Relaxed crystal structures

Mg10Si3O14F4 (Pnnm), relaxed in r2SCAN:
{"group": "Pnnm", "cell": {"a": 5.031, "b": 13.945, "c": 8.629}, "sites": [["Mg", "4e", 0, 0, 0.3464], ["Mg", "4f", 0, 0.5, 0.3166], ["Mg", "4g", 0.3356, 0.1706, 0], ["Mg", "8h", 0.152, 0.8244, 0.1798], ["Si", "2a", 0, 0, 0], ["Si", "4g", 0.0087, 0.3757, 0], ["O", "4g", 0.0074, 0.2563, 0], ["O", "4g", 0.2874, 0.5795, 0], ["O", "4g", 0.3076, 0.9192, 0], ["O", "8h", 0.1461, 0.0732, 0.1458], ["O", "8h", 0.1711, 0.4097, 0.1585], ["F", "8h", 0.0072, 0.2575, 0.3352]]}

NaMgSiF7 (Imma), relaxed in r2SCAN:
{"group": "Imma", "cell": {"a": 6.974, "b": 10.007, "c": 7.259}, "sites": [["Na", "4a", 0, 0, 0], ["Si", "4b", 0, 0, 0.5], ["Mg", "4c", 0.25, 0.25, 0.25], ["F", "4e", 0, 0.25, 0.1437], ["F", "8h", 0, 0.4354, 0.7096], ["F", "16j", 0.1765, 0.3906, 0.4344]]}

Mg4BeSi5F30 (R-3), relaxed in r2SCAN:
{"group": "R-3", "cell": {"a": 4.835, "c": 63.236}, "sites": [["Si", "3a", 0, 0, 0], ["Be", "3b", 0, 0, 0.5], ["Mg", "6c", 0, 0, 0.2995], ["Mg", "6c", 0, 0, 0.1015], ["Si", "6c", 0, 0, 0.401], ["Si", "6c", 0, 0, 0.1974], ["F", "18f", 0.7413, 0.695, 0.0155], ["F", "18f", 0.5921, 0.9717, 0.0522], ["F", "18f", 0.0749, 0.362, 0.0832], ["F", "18f", 0.9105, 0.6436, 0.1204], ["F", "18f", 0.4274, 0.0105, 0.1512]]}

Mg4BeSi5F30 (P-1), relaxed in r2SCAN:
{"group": "P-1", "cell": {"a": 8.413, "b": 8.524, "c": 7.02, "alpha": 111.58, "beta": 113.6, "gamma": 80.52}, "sites": [["Be", "1a", 0, 0, 0], ["Si", "1b", 0, 0, 0.5], ["Si", "2i", 0.3878, 0.1935, 0.2925], ["Si", "2i", 0.8076, 0.3884, 0.0974], ["Mg", "2i", 0.3967, 0.2019, 0.7978], ["Mg", "2i", 0.7984, 0.3972, 0.599], ["F", "2i", 0.2078, 0.0437, 0.6653], ["F", "2i", 0.9554, 0.2062, 0.5392], ["F", "2i", 0.9537, 0.0182, 0.7251], ["F", "2i", 0.5924, 0.255, 0.4715], ["F", "2i", 0.3336, 0.3965, 0.3101], ["F", "2i", 0.3299, 0.2231, 0.5062], ["F", "2i", 0.1809, 0.131, 0.1146], ["F", "2i", 0.4466, 0.9929, 0.2758], ["F", "2i", 0.4444, 0.1696, 0.0789], ["F", "2i", 0.0073, 0.4463, 0.2825], ["F", "2i", 0.7491, 0.5947, 0.1296], ["F", "2i", 0.7432, 0.4004, 0.3008], ["F", "2i", 0.6043, 0.335, 0.9157], ["F", "2i", 0.8663, 0.18, 0.0618], ["F", "2i", 0.8674, 0.3758, 0.8911]]}

Mg4BeSi5F30 (P1), relaxed in r2SCAN:
{"group": "P1", "cell": {"a": 4.906, "b": 4.985, "c": 21.172, "alpha": 90.25, "beta": 84.27, "gamma": 120.95}, "sites": [["Be", "1a", 0.9869, 0.6117, 0.4992], ["Si", "1a", -0.0034, -0.0005, 0.0001], ["Si", "1a", 0.2277, 0.6204, 0.202], ["Si", "1a", 0.7688, 0.3816, 0.7982], ["Si", "1a", 0.4725, 0.2543, 0.404], ["Si", "1a", 0.5501, 0.7656, 0.5948], ["Mg", "1a", 0.6115, 0.3088, 0.101], ["Mg", "1a", 0.3817, 0.6899, 0.8992], ["Mg", "1a", 0.8453, 0.9316, 0.3031], ["Mg", "1a", 0.155, 0.0713, 0.6972], ["F", "1a", 0.7214, 0.6827, 0.0469], ["F", "1a", 0.2782, 0.0488, 0.0464], ["F", "1a", 0.9148, 0.2332, 0.0461], ["F", "1a", 0.272, 0.316, 0.9533], ["F", "1a", 0.7148, 0.9501, 0.9538], ["F", "1a", 0.0789, 0.7663, 0.9539], ["F", "1a", 0.5039, 0.9343, 0.1546], ["F", "1a", 0.9463, 0.5675, 0.1553], ["F", "1a", 0.3111, 0.385, 0.1569], ["F", "1a", 0.493, 0.0617, 0.8441], ["F", "1a", 0.0482, 0.4279, 0.8448], ["F", "1a", 0.6833, 0.6114, 0.8447], ["F", "1a", 0.9523, 0.3052, 0.2494], ["F", "1a", 0.508, 0.6738, 0.2491], ["F", "1a", 0.1458, 0.857, 0.2467], ["F", "1a", 0.0449, 0.701, 0.7525], ["F", "1a", 0.4888, 0.3335, 0.7514], ["F", "1a", 0.8553, 0.1537, 0.7511], ["F", "1a", 0.7438, 0.5519, 0.3527], ["F", "1a", 0.1876, 0.1696, 0.3561], ["F", "1a", 0.5631, 0.0095, 0.3656], ["F", "1a", 0.2863, 0.4259, 0.6358], ["F", "1a", 0.8176, 0.8129, 0.6447], ["F", "1a", 0.4245, 0.96, 0.6424], ["F", "1a", 0.1899, 0.9309, 0.4555], ["F", "1a", 0.7815, 0.3439, 0.4509], ["F", "1a", 0.3834, 0.4792, 0.4447], ["F", "1a", 0.8001, 0.0811, 0.5518], ["F", "1a", 0.247, 0.6751, 0.5466], ["F", "1a", 0.6876, 0.5667, 0.5462]]}

Mg4BeSi5F30 (P1), relaxed in r2SCAN:
{"group": "P1", "cell": {"a": 8.424, "b": 8.525, "c": 7.068, "alpha": 111.76, "beta": 113.83, "gamma": 80.38}, "sites": [["Be", "1a", 1.0047, -0.0005, 0.0369], ["Si", "1a", -0.0035, 0.0015, 0.5], ["Si", "1a", 0.3875, 0.1934, 0.2927], ["Si", "1a", 0.6126, 0.8067, 0.7077], ["Si", "1a", 0.8076, 0.3879, 0.0975], ["Si", "1a", 0.192, 0.6127, 0.9027], ["Mg", "1a", 0.3958, 0.2017, 0.7979], ["Mg", "1a", 0.604, 0.7981, 0.2017], ["Mg", "1a", 0.799, 0.3966, 0.5987], ["Mg", "1a", 0.2016, 0.6038, 0.4014], ["F", "1a", 0.2055, 0.0445, 0.6607], ["F", "1a", 0.7918, 0.9557, 0.3207], ["F", "1a", 0.955, 0.2071, 0.5281], ["F", "1a", 0.0429, 0.7946, 0.4549], ["F", "1a", 0.9453, 0.022, 0.7098], ["F", "1a", 0.0499, 0.9803, 0.2728], ["F", "1a", 0.5929, 0.2546, 0.4684], ["F", "1a", 0.4078, 0.7448, 0.5275], ["F", "1a", 0.3327, 0.3964, 0.3115], ["F", "1a", 0.6669, 0.6031, 0.6871], ["F", "1a", 0.3328, 0.2227, 0.5074], ["F", "1a", 0.6702, 0.7798, 0.4955], ["F", "1a", 0.1795, 0.13, 0.1181], ["F", "1a", 0.8192, 0.8693, 0.8879], ["F", "1a", 0.4473, 0.9926, 0.2752], ["F", "1a", 0.5529, 0.0074, 0.7268], ["F", "1a", 0.4398, 0.1693, 0.0773], ["F", "1a", 0.5549, 0.8277, 0.9183], ["F", "1a", 0.0076, 0.4465, 0.281], ["F", "1a", 0.992, 0.5542, 0.7193], ["F", "1a", 0.7486, 0.5941, 0.1281], ["F", "1a", 0.2511, 0.406, 0.8681], ["F", "1a", 0.7442, 0.4021, 0.3013], ["F", "1a", 0.2536, 0.6028, 0.6992], ["F", "1a", 0.6044, 0.3333, 0.9174], ["F", "1a", 0.3959, 0.6658, 0.0827], ["F", "1a", 0.8673, 0.1791, 0.0653], ["F", "1a", 0.1319, 0.8212, 0.9408], ["F", "1a", 0.8657, 0.3734, 0.8902], ["F", "1a", 0.1345, 0.6233, 0.1089]]}

MgSiF6 (P-31c), relaxed in r2SCAN:
{"group": "P-31c", "cell": {"a": 4.698, "c": 8.617}, "sites": [["Mg", "2b", 0, 0, 0], ["Si", "2d", "2/3", "1/3", 0.25], ["F", "12i", 0.3675, 0.0471, 0.1354]]}

MgSiF6 (Pn-3), relaxed in r2SCAN:
{"group": "Pn-3", "origin": 2, "cell": {"a": 7.179}, "sites": [["Si", "4b", 0, 0, 0], ["Mg", "4c", 0.5, 0.5, 0.5], ["F", "24h", 0.2296, 0.0387, 0.9666]]}
